Relaxed structures: monolayer PdS2 on HfTe2

The learned potential PET-MAD placed the sheet on the contact. DFT then relaxed the sheet and the contact's outer planes.

The sheet on a slab of the contact (Hf30Pd14S28Te60), relaxed in r2SCAN+rVV10:
132
Lattice="5.407 11.0522 0 -16.221 5.5261 0 0 0 29.0912" pbc="T T F"
Te -2.043 0.982 7.113
Te -8.171 3.93 7.113
Te -4.205 4.298 7.113
Te -0.24 4.667 7.113
Te -14.298 6.877 7.113
Te -10.333 7.245 7.113
Te -6.368 7.614 7.113
Te -2.403 7.982 7.113
Te 1.562 8.351 7.113
Te -12.496 10.561 7.113
Te -8.531 10.929 7.113
Te -4.566 11.298 7.113
Te -0.601 11.666 7.113
Te -10.694 14.245 7.113
Te -6.729 14.613 7.113
Hf -4.085 1.965 8.844
Hf -0.12 2.333 8.844
Hf -10.213 4.912 8.844
Hf -6.248 5.28 8.844
Hf -2.283 5.649 8.844
Hf 1.682 6.017 8.844
Hf -12.376 8.228 8.844
Hf -8.411 8.596 8.844
Hf -4.446 8.964 8.844
Hf -0.481 9.333 8.844
Hf 3.484 9.701 8.844
Hf -10.574 11.912 8.844
Hf -6.608 12.28 8.844
Hf -2.643 12.649 8.844
Hf -8.771 15.596 8.844
Te 0 0 10.572
Te -6.128 2.947 10.572
Te -2.163 3.316 10.572
Te 1.802 3.684 10.572
Te -12.256 5.894 10.572
Te -8.291 6.263 10.572
Te -4.326 6.631 10.572
Te -0.36 7 10.572
Te 3.605 7.368 10.572
Te -10.453 9.579 10.572
Te -6.488 9.947 10.572
Te -2.523 10.315 10.572
Te 1.442 10.684 10.572
Te -8.651 13.263 10.572
Te -4.686 13.631 10.572
Te -8.205 3.932 13.83
Te -10.378 7.267 13.814
Te -6.409 7.607 13.828
Te -12.53 10.608 13.847
Te -8.581 10.958 13.836
Te -4.607 11.287 13.831
Te -6.776 14.622 13.831
Te -2.082 1.006 13.901
Te -4.247 4.285 13.872
Te -0.275 4.672 13.874
Te -14.35 6.902 13.859
Te -2.426 7.974 13.864
Te 1.53 8.387 13.887
Te -0.623 11.667 13.875
Te -10.743 14.284 13.873
Hf -10.276 4.934 15.54
Hf -12.431 8.272 15.55
Hf -8.48 8.615 15.54
Hf -4.154 1.98 15.629
Hf -0.171 2.365 15.62
Hf -6.328 5.297 15.575
Hf -2.358 5.646 15.59
Hf 1.627 6.047 15.588
Hf -4.514 8.954 15.558
Hf -0.551 9.353 15.616
Hf 3.423 9.74 15.628
Hf -10.626 11.961 15.589
Hf -6.667 12.288 15.558
Hf -2.72 12.649 15.558
Hf -8.816 15.62 15.579
Te -0.049 0.037 17.332
Te -6.266 2.981 17.3
Te 1.751 3.733 17.325
Te -12.324 5.949 17.265
Te -8.407 6.306 17.29
Te -4.427 6.638 17.318
Te -0.458 7.006 17.301
Te 3.519 7.409 17.335
Te -10.531 9.624 17.278
Te -6.583 9.951 17.27
Te -2.652 10.325 17.306
Te -8.71 13.293 17.322
Te -4.778 13.661 17.265
Te -2.255 3.337 17.363
Te 1.341 10.714 17.376
S -1.429 5.531 20.436
S 0.165 2.732 20.502
S -5.251 8.334 20.517
S 0.198 8.337 20.548
S -12.234 11.044 20.51
S -5.212 2.743 20.629
S -6.834 5.519 20.578
S -10.637 8.249 20.593
S 3.969 11.032 20.601
S -1.386 11.089 20.631
S -10.637 13.824 20.597
S -6.831 11.105 20.68
S -12.235 5.484 20.757
S -5.248 13.827 20.811
Pd 0.721 4.913 21.082
Pd -1.965 7.691 21.104
Pd -1.975 2.155 21.19
Pd -4.666 4.926 21.159
Pd -12.802 7.671 21.234
Pd -7.381 7.69 21.198
Pd 3.423 7.674 21.181
Pd -10.094 10.431 21.192
Pd -4.671 10.458 21.243
Pd 0.751 10.461 21.274
Pd -1.961 13.219 21.295
Pd -10.095 15.972 21.26
Pd -10.068 4.923 21.377
Pd -7.408 13.219 21.385
S -2.506 4.334 21.786
S 1.274 7.046 21.793
S -4.11 7.085 21.759
S -13.369 9.837 21.793
S -2.521 9.811 21.839
S -7.892 4.328 21.945
S -14.965 7.094 21.865
S -9.51 7.091 21.931
S -7.958 9.823 21.89
S 2.886 9.809 21.916
S -9.579 12.573 21.904
S -4.09 1.559 21.951
S -4.083 12.569 22.007
S -7.989 15.362 22.047

The sheet on a slab of the contact (Hf32Pd14S28Te64), relaxed in r2SCAN+rVV10:
138
Lattice="5.407 5.5261 0 -21.628 16.5782 0 0 0 29.2937" pbc="T T F"
Te -1.577 1.612 7.138
Te 1.127 4.375 7.138
Te -2.591 5.411 7.138
Te -6.308 6.447 7.138
Te 0.113 8.174 7.138
Te -3.605 9.21 7.138
Te -7.322 10.246 7.138
Te -11.039 11.282 7.138
Te -14.757 12.319 7.138
Te -4.619 13.009 7.138
Te -8.336 14.046 7.138
Te -12.053 15.082 7.138
Te -15.77 16.118 7.138
Te -19.488 17.154 7.138
Te -13.067 18.881 7.138
Te -16.784 19.917 7.138
Hf 0.563 2.187 8.927
Hf -3.154 3.224 8.927
Hf 3.267 4.95 8.927
Hf -0.451 5.987 8.927
Hf -4.168 7.023 8.927
Hf -7.885 8.059 8.927
Hf -11.602 9.095 8.927
Hf -1.464 9.786 8.927
Hf -5.182 10.822 8.927
Hf -8.899 11.858 8.927
Hf -12.616 12.894 8.927
Hf -16.334 13.93 8.927
Hf -9.913 15.657 8.927
Hf -13.63 16.693 8.927
Hf -17.347 17.73 8.927
Hf -14.644 20.492 8.927
Te 0 0 10.708
Te 2.704 2.763 10.708
Te -1.014 3.799 10.708
Te -4.731 4.835 10.708
Te 1.69 6.562 10.708
Te -2.028 7.598 10.708
Te -5.745 8.634 10.708
Te -9.462 9.671 10.708
Te -13.18 10.707 10.708
Te -3.041 11.398 10.708
Te -6.759 12.434 10.708
Te -10.476 13.47 10.708
Te -14.193 14.506 10.708
Te -17.911 15.542 10.708
Te -11.49 17.269 10.708
Te -15.207 18.305 10.708
Te -10.989 11.283 13.9
Te -14.737 12.329 13.886
Te -8.297 14.046 13.907
Te -12.025 15.1 13.883
Te -15.751 16.14 13.938
Te -13.053 18.914 13.946
Te -7.277 10.246 13.967
Te -4.572 12.997 13.965
Te -19.482 17.174 14.035
Te -16.762 19.939 14.026
Te -1.55 1.637 14.101
Te 1.149 4.386 14.098
Te -2.561 5.413 14.117
Te -6.252 6.442 14.058
Te 0.153 8.173 14.112
Te -3.558 9.198 14.062
Hf -12.571 12.905 15.645
Hf -11.563 9.115 15.691
Hf -8.86 11.886 15.71
Hf -16.274 13.929 15.695
Hf -9.871 15.668 15.668
Hf -13.566 16.699 15.689
Hf -7.854 8.092 15.77
Hf -5.159 10.847 15.781
Hf -17.289 17.72 15.772
Hf -14.583 20.49 15.799
Hf 0.616 2.188 15.876
Hf -3.109 3.242 15.913
Hf 3.331 4.949 15.85
Hf -0.408 5.994 15.9
Hf -4.136 7.049 15.883
Hf -1.43 9.807 15.86
Te -13.13 10.741 17.435
Te -9.439 9.731 17.508
Te -6.727 12.5 17.529
Te -10.446 13.5 17.456
Te -14.1 14.512 17.459
Te -17.796 15.507 17.539
Te -11.404 17.274 17.491
Te -15.108 18.26 17.524
Te -5.739 8.694 17.606
Te -3.029 11.464 17.566
Te -21.526 16.556 17.649
Te -18.803 19.325 17.615
Te -0.935 3.793 17.694
Te -4.694 4.874 17.68
Te 1.768 6.546 17.652
Te -1.97 7.641 17.673
S 1.362 2.573 20.842
S 2.982 5.347 20.8
S -2.443 5.369 20.846
S -9.425 8.107 20.797
S 1.361 8.14 20.843
S -7.83 10.887 20.814
S -14.849 13.625 20.817
S -13.261 16.424 20.795
S -4.008 8.102 20.868
S -2.387 10.842 20.871
S -13.239 10.865 20.933
S -9.412 13.652 20.904
S -18.691 16.425 20.903
S -14.86 19.204 20.909
Pd -1.89 1.988 21.442
Pd 0.82 4.744 21.426
Pd -7.269 7.501 21.447
Pd -15.408 15.799 21.434
Pd -4.585 4.754 21.522
Pd -1.861 7.509 21.515
Pd -9.978 10.266 21.467
Pd -4.565 10.262 21.457
Pd -12.689 13.036 21.48
Pd -7.261 13.031 21.498
Pd -9.995 15.802 21.515
Pd -18.111 18.571 21.508
Pd -12.704 18.569 21.472
Pd -15.426 21.344 21.548
S -1.32 4.134 22.105
S 0.289 6.884 22.129
S -6.719 9.655 22.091
S -15.965 12.431 22.135
S -5.104 12.412 22.11
S -17.538 15.185 22.134
S -12.161 15.198 22.097
S 0.235 1.395 22.165
S 4.046 4.151 22.161
S -5.141 6.907 22.165
S -12.1 9.64 22.196
S -1.309 9.65 22.221
S -10.546 12.412 22.152
S -15.966 17.936 22.151
